Relaxed crystal structures

Mn7Al2O10 (C2), relaxed in r2SCAN+U:
{"group": "C2", "cell": {"a": 10.813, "b": 4.538, "c": 10.136, "beta": 92.63}, "sites": [["Al", "4c", 0.7891, 0.52, 0.0935], ["Mn", "4c", 0.5847, 0.0222, 0.1787], ["Mn", "4c", 0.3928, 0.5136, 0.2851], ["Mn", "4c", 0.1975, 0.0132, 0.3948], ["Mn", "2b", 0, 0.5142, 0.5], ["O", "4c", 0.679, 0.2523, 0.0407], ["O", "4c", 0.9209, 0.3303, 0.151], ["O", "4c", 0.7381, 0.7439, 0.2257], ["O", "4c", 0.5454, 0.2697, 0.3424], ["O", "4c", 0.3478, 0.76, 0.4478]]}

Mn7Al2O10 (P1), relaxed in r2SCAN+U:
{"group": "P1", "cell": {"a": 5.778, "b": 6.652, "c": 7.188, "alpha": 75.97, "beta": 75.32, "gamma": 70.24}, "sites": [["Mn", "1a", 0.4, 0.1, 0.2], ["Mn", "1a", 0.8182, 0.1905, 0.4048], ["Mn", "1a", 0.2191, 0.2773, 0.6217], ["Mn", "1a", 0.6287, 0.3723, 0.8263], ["Mn", "1a", 0.3932, 0.6067, 0.2027], ["Mn", "1a", 0.8139, 0.6987, 0.4028], ["Mn", "1a", 0.2246, 0.7867, 0.6239], ["Al", "1a", 0.0132, 0.4983, 0.0131], ["Al", "1a", 0.6323, 0.8876, 0.808], ["O", "1a", 0.0438, 0.2396, 0.1499], ["O", "1a", 0.4617, 0.2965, 0.3563], ["O", "1a", 0.8623, 0.3907, 0.5676], ["O", "1a", 0.2447, 0.4851, 0.7933], ["O", "1a", 0.704, 0.6117, 0.9458], ["O", "1a", 0.0539, 0.6634, 0.1495], ["O", "1a", 0.4542, 0.792, 0.3567], ["O", "1a", 0.8577, 0.886, 0.5839], ["O", "1a", 0.3419, 0.9637, 0.7423], ["O", "1a", 0.6384, 0.0694, 0.9424]]}

Y2Mn7O10 (Pm), relaxed in r2SCAN+U:
{"group": "Pm", "cell": {"a": 5.823, "b": 3.395, "c": 13.253, "beta": 83.09}, "sites": [["Y", "1a", 0, 0, 0], ["Y", "1b", 0.5065, 0.5, -0.0091], ["Mn", "1a", 0.2825, 0, 0.2338], ["Mn", "1b", 0.7587, 0.5, 0.2388], ["Mn", "1a", 0.576, 0, 0.4557], ["Mn", "1b", 0.0647, 0.5, 0.4266], ["Mn", "1a", 0.1479, 0, 0.5973], ["Mn", "1a", 0.7264, 0, 0.7446], ["Mn", "1b", 0.2439, 0.5, 0.7637], ["O", "1a", 0.3212, 0, 0.0786], ["O", "1b", 0.8059, 0.5, 0.0833], ["O", "1a", 0.5901, 0, 0.2963], ["O", "1b", 0.0941, 0.5, 0.2741], ["O", "1a", 0.9094, 0, 0.4884], ["O", "1b", 0.3578, 0.5, 0.4999], ["O", "1a", 0.3983, 0, 0.7037], ["O", "1b", 0.9433, 0.5, 0.6961], ["O", "1a", 0.6983, 0, 0.9039], ["O", "1b", 0.1855, 0.5, 0.9152]]}

YMn6AlO9 (Cm), relaxed in r2SCAN+U:
{"group": "Cm", "cell": {"a": 5.806, "b": 3.405, "c": 22.226, "beta": 94.95}, "sites": [["Y", "2a", 0, 0, 0], ["Mn", "2a", 0.0706, 0, 0.2645], ["Mn", "2a", 0.2261, 0, 0.7348], ["Mn", "2a", 0.3832, 0, 0.143], ["Mn", "2a", 0.6186, 0, 0.8568], ["Mn", "2a", 0.7545, 0, 0.3864], ["Mn", "2a", 0.8293, 0, 0.6129], ["Al", "2a", 0.46, 0, 0.4996], ["O", "2a", 0.0564, 0, 0.1721], ["O", "2a", 0.2725, 0, 0.8272], ["O", "2a", 0.3517, 0, 0.0508], ["O", "2a", 0.4306, 0, 0.4167], ["O", "2a", 0.4853, 0, 0.5824], ["O", "2a", 0.6484, 0, 0.949], ["O", "2a", 0.7441, 0, 0.294], ["O", "2a", 0.7946, 0, 0.4996], ["O", "2a", 0.88, 0, 0.7052]]}
